Relaxed structures from a DFT study of one HF molecule in hydrogenated amorphous silicon carbonitride (SiCN:H) with 39% H (modelled as Si36N22C28H54)

They can include metastable forms, forms that only their symmetry keeps from distorting, and reference structures, such as a clean host or a free molecule. Many lattices were held, and may come from another functional. Learned potentials proposed many of the starting structures, and made any amorphous part.

A cell of the film with one added HF (28 C, 1 F, 55 H, 22 N and 36 Si atoms), relaxed in r2SCAN+rVV10:
142
Lattice="11.5422 -0.4428 -0.017 -0.4551 11.1188 -0.7802 -0.0184 -0.7588 11.5805" pbc="T T T"
H 0.4 0.953 -0.063
Si 1.498 5.249 0.021
Si 5.456 7.434 -0.036
Si 2.52 2.32 0.076
N 11.326 4.272 0.106
H 2.974 7.93 0.195
Si 4.747 4.52 0.255
H 4.446 0.868 0.362
N 5.624 3.063 0.573
H 6.047 8.653 0.562
H 1.512 6.557 0.735
Si 11.194 2.683 0.821
C 2.808 4.088 0.813
H 3.009 0.022 0.924
H 9.763 2.298 0.917
C 3.538 0.984 0.962
H 10.691 10.426 1
Si 7.712 5.477 1.092
C 5.79 5.921 1.064
H 8.408 7.762 1.418
H 1.35 0.019 1.805
F 7.534 -0.207 2.089
Si 6.26 3.127 2.142
N 7.779 4.015 2.15
H 9.6 6.678 2.07
C 8.519 6.868 2.051
H 4.479 9.235 2.162
H 6.819 0.461 2.336
C 0.467 -0.024 2.437
H 0.132 10.258 2.35
C 0.429 3.152 2.504
Si 2.163 3.848 2.588
H 6.935 9.146 2.577
H 2.903 10.288 2.594
Si 4.02 1.335 2.721
N 5.915 1.577 2.905
H 9.373 0.682 2.974
Si 5.511 5.797 2.959
H 11.367 3.388 3.1
N 5.191 4.101 3.091
H 10.376 5.008 3.146
H 1.207 5.884 3.186
N 6.606 8.512 3.312
Si 0.105 1.544 3.395
N 3.119 2.671 3.43
Si 4.891 8.626 3.439
N 1.986 5.33 3.549
N 4.321 6.983 3.523
Si 7.769 7.297 3.716
N 3.571 0.076 3.77
N 9.963 0.984 3.754
Si 8.13 4.411 3.877
H -0.045 7.582 4.027
H 7.177 10.392 4.031
C 9.904 5.006 4.137
H 10.519 9.665 4.119
C 6.882 5.794 4.284
Si 4.299 3.399 4.441
Si 3.111 6.222 4.511
Si 6.532 1.639 4.613
H 0.847 1.616 4.671
H 10.4 4.22 4.723
N 9.008 7.69 4.832
N 4.25 9.558 4.783
Si 10.388 6.657 4.894
C 7.897 2.92 4.965
C -0.433 10.268 5.037
Si 9.064 1.355 5.16
H 9.066 8.611 5.243
C 7.57 0.253 5.265
H 0.051 9.333 5.325
Si 4.058 0.098 5.408
C 4.075 4.931 5.43
C 4.961 1.899 5.512
H 0.838 -0.165 5.564
N 2.547 7.395 5.723
Si 5.798 5.659 5.862
H 6.359 8.062 5.944
Si 3.94 8.456 6.135
H 11.182 1.635 6.216
H 1.031 4.508 6.197
H 7.24 0.124 6.304
C 5.56 7.468 6.412
H 3.009 0.177 6.452
C 10.221 1.262 6.623
H 7.888 9.715 6.565
C 11.01 6.661 6.667
Si 7.892 3.474 6.78
Si 1.326 6.861 6.927
H 10.727 7.67 7.011
Si 3.285 4.754 7.062
C 1.475 5.035 7.052
Si 10.696 -0.451 7.221
Si 5.178 2.684 7.183
C 8.736 9.871 7.236
N 9.508 3.962 7.27
C 6.298 4.338 7.265
H 7.779 2.149 7.47
H 5.717 7.562 7.491
C 3.73 9.533 7.643
H 4.45 10.358 7.551
N 3.624 3.201 7.702
H 8.969 8.918 7.723
H 2.733 9.962 7.76
Si 10 5.537 7.856
H 7.956 6.778 7.89
H 1.417 -0.288 7.98
Si 10.129 2.459 8.028
H 5.703 1.723 8.192
N 4.07 5.817 8.246
C 0.512 -0.024 8.544
N 8.681 6.401 8.496
N 1.819 7.345 8.54
H -0.135 10.267 8.46
N 0.26 2.871 8.629
H 3.967 8.98 8.554
Si 0.8 4.501 8.713
H 8.849 -0.559 8.802
Si 5.523 5.076 8.92
H 1.424 8.176 8.967
H 3.439 0.933 9.331
Si 3.373 3.326 9.407
C 10.905 5.047 9.361
Si 2.928 6.335 9.45
H 6.25 7.34 9.392
Si 0.949 1.509 9.491
H 8.217 2.415 9.715
C 9.311 2.369 9.702
C 2.807 1.666 9.838
C 2.152 4.679 9.892
H -0.231 6.361 9.909
C 6.356 6.391 9.945
N 4.864 3.915 10.099
Si 8.175 6.233 10.15
H 9.619 1.454 10.223
Si 10.008 3.928 10.569
H 3.854 8.233 10.71
H 8.744 7.388 10.898
C 3.686 7.17 10.956
N 8.543 4.773 11.106
C 0.639 1.249 11.359
H 6.107 1.913 11.362

A cell of the film with one added HF (28 C, 1 F, 55 H, 22 N and 36 Si atoms), relaxed in r2SCAN+rVV10:
142
Lattice="11.5422 -0.4428 -0.017 -0.4551 11.1188 -0.7802 -0.0184 -0.7588 11.5805" pbc="T T T"
H 0.414 0.937 -0.065
Si 1.5 5.243 0.017
Si 5.462 7.432 -0.038
Si 2.531 2.311 0.073
N 11.328 4.261 0.099
H 2.978 7.92 0.196
Si 4.749 4.519 0.254
H 4.45 0.856 0.365
N 5.617 3.061 0.568
H 6.055 8.657 0.556
H 1.507 6.551 0.73
Si 11.211 2.676 0.804
C 2.809 4.084 0.808
H 3.007 0.018 0.919
H 9.776 2.286 0.915
H 10.784 10.494 0.941
C 3.541 0.977 0.963
Si 7.711 5.459 1.099
C 5.792 5.921 1.062
H 8.42 7.742 1.444
H 1.444 0.039 1.947
F 8.518 10.088 1.893
Si 6.238 3.102 2.145
H 9.601 6.651 2.086
C 8.52 6.839 2.062
N 7.77 3.987 2.155
H 4.484 9.235 2.167
H 0.056 10.269 2.368
C 0.492 0.006 2.468
C 0.433 3.166 2.495
Si 2.179 3.846 2.585
H 7.001 9.141 2.646
H 2.913 10.276 2.598
Si 4.043 1.322 2.723
N 5.875 1.589 2.918
H 9.475 1.69 2.938
Si 5.503 5.796 2.955
H 9.363 -0.207 3.105
H -0.161 3.869 3.091
N 5.169 4.108 3.075
H 10.365 4.995 3.149
H 1.223 5.889 3.164
N 6.604 8.493 3.333
Si 0.129 1.58 3.4
N 3.108 2.656 3.432
Si 4.894 8.623 3.444
N 1.988 5.327 3.543
N 4.317 6.982 3.523
N 9.911 1.115 3.67
Si 7.765 7.278 3.723
N 3.56 0.069 3.772
Si 8.113 4.404 3.878
H -0.055 7.562 4.025
H 7.209 10.375 4.043
C 9.894 4.985 4.141
H 10.449 9.665 4.105
C 6.871 5.778 4.286
Si 4.3 3.385 4.432
Si 3.113 6.216 4.511
Si 6.514 1.605 4.579
H 0.807 1.631 4.707
H 10.391 4.199 4.725
N 9 7.663 4.847
N 4.249 9.554 4.788
Si 10.383 6.637 4.898
C 7.881 2.909 4.963
C 11.064 9.822 4.994
Si 9.04 1.384 5.176
C 7.583 0.242 5.259
H 9.038 8.569 5.288
H -0.002 9.318 5.276
Si 4.05 0.091 5.409
C 4.071 4.92 5.427
H 0.8 -0.182 5.526
C 4.962 1.88 5.519
N 2.546 7.387 5.724
Si 5.791 5.648 5.861
H 6.356 8.05 5.943
Si 3.938 8.449 6.135
H 11.181 1.632 6.216
H 1.03 4.502 6.193
H 7.243 0.123 6.296
C 5.557 7.458 6.414
H 2.995 0.166 6.45
C 10.22 1.253 6.613
H 7.877 9.718 6.576
C 11.01 6.648 6.668
Si 7.881 3.467 6.782
Si 1.326 6.852 6.928
H 10.723 7.658 7.008
Si 3.284 4.745 7.059
C 1.474 5.025 7.051
Si 10.687 -0.46 7.217
Si 5.175 2.669 7.184
C 8.73 9.87 7.243
N 9.503 3.951 7.267
C 6.293 4.329 7.265
H 7.777 2.139 7.469
H 5.714 7.551 7.492
C 3.728 9.523 7.647
H 4.447 10.349 7.555
N 3.622 3.192 7.701
H 8.962 8.916 7.729
H 2.731 9.952 7.764
H 1.421 -0.281 7.947
Si 9.997 5.526 7.854
H 7.949 6.758 7.892
Si 10.126 2.45 8.026
H 5.701 1.72 8.204
N 4.068 5.809 8.244
H -0.113 10.25 8.433
C 0.518 -0.031 8.523
N 8.68 6.389 8.497
N 1.817 7.335 8.542
N 0.258 2.859 8.623
H 3.966 8.969 8.557
Si 0.799 4.491 8.71
H 8.849 -0.559 8.811
Si 5.522 5.07 8.919
H 1.422 8.166 8.969
H 3.447 0.929 9.326
Si 3.374 3.319 9.405
C 10.902 5.033 9.358
Si 2.929 6.327 9.449
H 6.257 7.333 9.387
Si 0.955 1.497 9.481
H 8.218 2.394 9.717
C 9.312 2.353 9.7
C 2.811 1.657 9.834
C 2.15 4.67 9.888
H -0.235 6.347 9.907
C 6.358 6.384 9.943
N 4.862 3.912 10.097
H 9.627 1.438 10.217
Si 8.176 6.222 10.154
Si 10.003 3.917 10.566
H 3.85 8.226 10.71
H 8.75 7.371 10.906
C 3.688 7.162 10.956
N 8.54 4.755 11.107
C 0.647 1.234 11.352
H 6.092 1.899 11.359

A cell of the film with one added HF (28 C, 1 F, 55 H, 22 N and 36 Si atoms), relaxed in r2SCAN+rVV10:
142
Lattice="11.5422 -0.4428 -0.017 -0.4551 11.1188 -0.7802 -0.0184 -0.7588 11.5805" pbc="T T T"
H 8.628 8.154 -0.547
Si 1.505 5.235 0.022
Si 5.456 7.422 -0.047
Si 2.527 2.303 0.071
N 11.334 4.25 0.109
H 2.981 7.909 0.2
Si 4.75 4.514 0.254
H 4.451 0.855 0.359
H 6.065 8.652 0.53
N 5.631 3.065 0.569
H 1.508 6.545 0.732
Si 11.214 2.657 0.809
C 2.815 4.078 0.809
H 3.012 0.016 0.921
H 9.779 2.272 0.917
C 3.545 0.975 0.961
H 10.718 10.471 0.963
Si 7.714 5.458 1.12
C 5.798 5.924 1.064
H 8.434 7.738 1.45
H 1.377 0.017 1.852
Si 6.244 3.105 2.148
H 9.608 6.646 2.11
C 8.529 6.845 2.084
N 7.771 3.995 2.163
H 4.499 9.233 2.165
H 0.079 10.258 2.348
C 0.467 -0.009 2.445
C 0.443 3.149 2.492
Si 2.177 3.838 2.585
H 6.945 9.09 2.575
H 2.883 10.284 2.593
Si 4.047 1.323 2.719
H 9.394 1.077 2.893
N 5.886 1.589 2.916
Si 5.503 5.797 2.959
H -0.165 3.84 3.086
N 5.174 4.11 3.076
H 10.371 4.985 3.169
H 1.22 5.88 3.165
N 6.608 8.491 3.329
Si 0.12 1.561 3.403
N 3.118 2.656 3.429
Si 4.886 8.622 3.449
N 1.99 5.323 3.542
N 4.316 6.982 3.526
N 9.963 1.073 3.741
Si 7.767 7.273 3.744
N 3.571 0.067 3.767
Si 8.117 4.397 3.888
H -0.068 7.571 4.036
H 7.215 10.384 4.025
H 10.437 9.674 4.089
C 9.894 4.983 4.157
C 6.87 5.779 4.292
Si 4.303 3.385 4.431
Si 3.11 6.212 4.513
Si 6.518 1.613 4.583
H 0.843 1.62 4.688
H 10.385 4.192 4.741
N 4.248 9.552 4.789
Si 10.38 6.633 4.913
N 8.99 7.66 4.88
C 7.874 2.915 4.973
C 11.052 9.833 4.974
C 7.585 0.247 5.248
Si 9.055 1.382 5.159
H 9.074 8.595 5.255
H -0.022 9.333 5.281
Si 4.05 0.092 5.405
C 4.071 4.919 5.428
H 0.794 -0.186 5.49
C 4.961 1.881 5.518
N 2.547 7.382 5.728
Si 5.786 5.651 5.865
H 6.354 8.056 5.95
Si 3.932 8.452 6.142
H 11.176 1.689 6.207
H 1.031 4.478 6.193
H 7.238 0.114 6.281
H 2.994 0.163 6.442
C 5.554 7.462 6.416
C 10.221 1.3 6.611
H 7.891 9.79 6.554
C 11.016 6.651 6.678
Si 7.869 3.472 6.785
Si 1.332 6.844 6.932
C 1.469 5.015 7.045
H 10.757 7.673 7.003
Si 3.279 4.742 7.058
Si 10.707 -0.415 7.197
Si 5.171 2.668 7.183
C 8.743 9.927 7.224
N 9.464 3.993 7.313
C 6.286 4.337 7.267
H 7.775 2.15 7.482
H 5.71 7.552 7.494
H 4.418 10.366 7.55
C 3.711 9.529 7.646
N 3.623 3.193 7.704
H 8.979 8.965 7.684
H 1.462 -0.13 7.832
H 2.704 9.934 7.765
Si 10.025 5.539 7.885
Si 10.12 2.469 8.04
H 8.111 6.974 8.022
H 5.702 1.723 8.205
N 4.059 5.814 8.241
H 0.014 10.238 8.307
C 0.568 0.011 8.457
N 1.815 7.34 8.543
N 0.251 2.868 8.636
N 8.823 6.554 8.624
H 3.956 8.981 8.558
Si 0.811 4.487 8.716
H 8.872 -0.521 8.81
Si 5.511 5.065 8.91
H 1.204 7.994 9.029
H 9.913 7.709 9.174
H 3.442 0.923 9.325
Si 3.377 3.316 9.41
C 10.926 5.028 9.378
Si 2.921 6.33 9.449
H 6.266 7.324 9.381
Si 0.958 1.498 9.476
F 10.635 8.276 9.53
H 8.212 2.411 9.731
C 9.306 2.363 9.714
C 2.816 1.659 9.835
C 2.158 4.667 9.895
H -0.218 6.338 9.936
C 6.358 6.37 9.928
N 4.867 3.913 10.097
H 9.619 1.445 10.224
Si 8.156 6.229 10.233
Si 10.02 3.912 10.579
H 3.841 8.224 10.714
C 3.689 7.159 10.957
N 8.558 4.765 11.132
C 0.646 1.223 11.342
H 6.103 1.901 11.359
H 0.395 0.163 11.486

A cell of the film with one added HF (28 C, 1 F, 55 H, 22 N and 36 Si atoms), relaxed in r2SCAN+rVV10:
142
Lattice="11.5422 -0.4428 -0.017 -0.4551 11.1188 -0.7802 -0.0184 -0.7588 11.5805" pbc="T T T"
Si 1.481 5.252 0.037
Si 5.455 7.435 -0.034
Si 2.515 2.317 0.085
N 11.315 4.258 0.108
H 2.963 7.94 0.188
Si 4.732 4.528 0.267
H 4.436 0.863 0.37
N 5.608 3.073 0.576
H 6.051 8.667 0.551
H 1.491 6.561 0.745
Si 11.2 2.667 0.82
C 2.797 4.095 0.819
H 2.987 0.029 0.924
H 9.765 2.281 0.927
C 3.528 0.983 0.97
H 10.712 10.454 0.987
Si 7.702 5.464 1.103
C 5.783 5.932 1.073
H 8.418 7.742 1.427
H 1.364 0.004 1.847
H 9.597 6.656 2.086
C 8.517 6.851 2.065
Si 6.231 3.111 2.152
N 7.758 4 2.158
H 4.48 9.24 2.165
H 0.089 10.261 2.366
C 0.466 -0.011 2.457
C 0.429 3.156 2.505
Si 2.162 3.848 2.597
H 6.935 9.088 2.564
H 2.84 10.3 2.607
Si 4.033 1.33 2.726
H 9.391 1.055 2.905
N 5.87 1.595 2.921
Si 5.497 5.801 2.966
H 11.362 3.398 3.089
N 5.164 4.116 3.086
H 10.361 4.995 3.155
H 1.207 5.893 3.185
N 6.598 8.491 3.319
Si 0.117 1.558 3.411
N 3.106 2.666 3.438
Si 4.88 8.628 3.444
N 4.309 6.989 3.539
N 1.976 5.333 3.562
Si 7.764 7.276 3.73
N 3.562 0.075 3.779
N 9.961 1.056 3.753
Si 8.113 4.394 3.882
H -0.057 7.565 4.037
H 7.198 10.379 4.013
C 9.888 4.99 4.145
H 10.479 9.664 4.119
C 6.869 5.782 4.292
Si 4.293 3.39 4.439
Si 3.105 6.219 4.525
Si 6.511 1.614 4.586
H 0.837 1.623 4.698
H 10.383 4.201 4.728
N 8.997 7.674 4.848
N 4.25 9.558 4.79
Si 10.377 6.639 4.905
C 7.873 2.906 4.968
C 11.082 9.816 5.015
C 7.568 0.238 5.248
Si 9.049 1.359 5.169
H 9.053 8.59 5.269
H 0.021 9.318 5.305
Si 4.047 0.102 5.413
C 4.066 4.926 5.438
C 4.955 1.886 5.527
H 0.812 -0.178 5.553
N 2.548 7.397 5.754
Si 5.792 5.646 5.869
H 6.368 8.047 5.95
Si 3.957 8.454 6.132
H 11.167 1.623 6.223
H 1.006 4.524 6.222
H 7.227 0.091 6.282
C 5.566 7.459 6.418
H 2.999 0.16 6.461
C 10.208 1.245 6.63
H 7.89 9.696 6.6
C 10.999 6.647 6.677
Si 7.878 3.459 6.782
Si 1.311 6.854 6.934
H 10.717 7.654 7.026
Si 3.279 4.754 7.07
C 1.467 5.037 7.078
Si 10.694 -0.464 7.234
Si 5.167 2.675 7.192
N 9.495 3.946 7.273
C 6.29 4.329 7.273
C 8.742 9.859 7.266
H 7.762 2.134 7.474
H 5.724 7.553 7.496
H 4.53 10.358 7.503
C 3.792 9.555 7.641
N 3.615 3.204 7.713
H 8.984 8.914 7.762
H 2.821 10.041 7.779
H 1.432 -0.251 7.937
Si 9.984 5.521 7.864
H 7.945 6.771 7.9
Si 10.116 2.443 8.034
H 5.686 1.725 8.216
N 4.069 5.821 8.253
H -0.07 10.244 8.438
C 0.531 -0.031 8.529
N 8.667 6.383 8.502
H 2.23 8.324 8.532
N 0.249 2.856 8.635
N 1.802 7.398 8.576
H 4.074 9.038 8.565
Si 0.78 4.483 8.728
H 8.859 -0.563 8.826
Si 5.522 5.073 8.927
H 3.451 0.953 9.339
Si 3.362 3.33 9.417
C 10.889 5.029 9.366
H 6.254 7.337 9.393
Si 0.947 1.491 9.494
Si 2.933 6.316 9.465
H 0.722 8.063 9.532
H 8.206 2.393 9.722
C 9.3 2.352 9.71
C 2.803 1.671 9.847
C 2.131 4.689 9.9
H -0.28 6.345 9.934
C 6.353 6.389 9.951
N 4.847 3.928 10.11
F 0.161 8.603 10.147
H 9.613 1.437 10.227
Si 8.172 6.227 10.16
Si 9.992 3.912 10.575
H 3.847 8.234 10.707
H 8.733 7.382 10.91
C 3.686 7.172 10.96
N 8.531 4.761 11.115
C 0.637 1.234 11.36
H 6.087 1.922 11.364
H 0.405 0.17 11.511

A cell of the film with one added HF (28 C, 1 F, 55 H, 22 N and 36 Si atoms), relaxed in r2SCAN+rVV10:
142
Lattice="11.5422 -0.4428 -0.017 -0.4551 11.1188 -0.7802 -0.0184 -0.7588 11.5805" pbc="T T T"
H 6.121 2.686 -0.195
H 0.41 0.954 -0.035
Si 1.498 5.257 0.048
Si 5.452 7.443 -0.013
Si 2.528 2.323 0.104
N 11.327 4.273 0.135
H 2.972 7.942 0.225
Si 4.745 4.533 0.284
H 4.447 0.868 0.393
N 5.62 3.078 0.596
H 6.051 8.675 0.571
Si 11.207 2.686 0.85
C 2.81 4.097 0.833
H 1.509 6.565 0.76
H 3.008 0.029 0.959
C 3.539 0.99 0.993
H 9.774 2.295 0.951
H 10.713 10.469 1.044
Si 7.711 5.476 1.131
C 5.793 5.939 1.091
H 8.434 7.753 1.462
H 1.372 0.045 1.871
H 9.605 6.66 2.127
C 8.526 6.861 2.099
Si 6.239 3.119 2.174
N 7.766 4.01 2.182
H 4.484 9.254 2.191
H 0.138 10.278 2.398
C 0.483 0.005 2.494
C 0.44 3.168 2.531
Si 2.177 3.852 2.61
H 6.941 9.087 2.579
H 2.744 10.331 2.691
Si 4.047 1.331 2.752
H 9.404 1.082 2.932
N 5.883 1.604 2.944
Si 5.511 5.809 2.985
H -0.159 3.861 3.133
N 5.171 4.125 3.105
H 1.292 5.947 3.114
H 10.373 5.005 3.206
N 6.603 8.499 3.341
Si 0.127 1.576 3.446
F 1.794 8.683 3.431
N 3.115 2.672 3.456
Si 4.881 8.643 3.466
N 1.996 5.346 3.553
N 4.334 6.994 3.562
N 3.598 0.082 3.806
N 9.971 1.075 3.782
Si 7.761 7.284 3.762
Si 8.117 4.4 3.908
H 7.204 10.387 4.036
H -0.121 7.578 4.061
H 10.463 9.69 4.145
C 9.885 4.988 4.187
C 6.875 5.784 4.316
H 1.931 8.363 4.347
Si 4.3 3.396 4.459
Si 3.127 6.212 4.521
Si 6.518 1.622 4.609
H 0.847 1.636 4.734
H 10.377 4.201 4.773
N 4.283 9.573 4.833
Si 10.352 6.642 4.945
N 8.963 7.671 4.917
C 7.877 2.915 4.996
C 11.05 9.828 5.053
Si 9.052 1.374 5.195
C 7.577 0.247 5.27
H 9.07 8.618 5.252
H -0.041 9.317 5.347
Si 4.065 0.11 5.44
C 4.965 1.897 5.55
C 4.069 4.933 5.46
H 0.802 -0.189 5.601
N 2.514 7.444 5.696
Si 5.795 5.652 5.891
H 6.357 8.053 5.975
H 1.033 4.52 6.218
Si 3.964 8.472 6.168
H 7.231 0.102 6.303
H 11.17 1.631 6.253
C 5.56 7.46 6.448
H 3.007 0.165 6.481
H 7.864 9.726 6.623
C 10.206 1.266 6.659
C 10.999 6.662 6.708
Si 7.88 3.472 6.807
Si 1.31 6.867 6.954
Si 3.284 4.753 7.091
C 1.476 5.046 7.074
H 10.711 7.67 7.05
Si 5.175 2.681 7.215
Si 10.666 -0.443 7.265
N 9.495 3.967 7.305
C 6.292 4.34 7.296
C 8.711 9.888 7.295
H 7.77 2.15 7.504
H 5.722 7.553 7.525
H 4.447 10.362 7.596
N 3.621 3.204 7.733
C 3.729 9.534 7.682
H 8.948 8.937 7.783
H 2.73 9.961 7.789
Si 9.992 5.537 7.894
H 7.959 6.79 7.928
H 1.402 -0.274 7.989
Si 10.121 2.465 8.061
H 5.696 1.732 8.239
N 4.066 5.825 8.269
N 8.68 6.41 8.536
H -0.129 10.27 8.485
C 0.503 -0.018 8.568
N 1.822 7.354 8.556
H 3.959 8.98 8.594
N 0.256 2.877 8.654
Si 0.797 4.507 8.739
H 8.824 -0.538 8.858
Si 5.519 5.082 8.946
H 1.439 8.193 8.978
H 3.44 0.943 9.351
Si 3.37 3.332 9.437
C 10.903 5.049 9.393
H 6.253 7.346 9.414
Si 0.948 1.514 9.517
Si 2.927 6.341 9.475
C 9.309 2.374 9.738
H 8.216 2.417 9.752
C 2.807 1.671 9.863
C 2.148 4.687 9.917
H -0.234 6.365 9.938
C 6.352 6.398 9.971
N 4.859 3.929 10.127
Si 8.168 6.236 10.186
H 9.622 1.459 10.256
Si 10.007 3.932 10.603
H 3.846 8.244 10.737
H 8.726 7.396 10.94
C 3.682 7.181 10.983
N 8.543 4.78 11.143
C 0.643 1.252 11.385
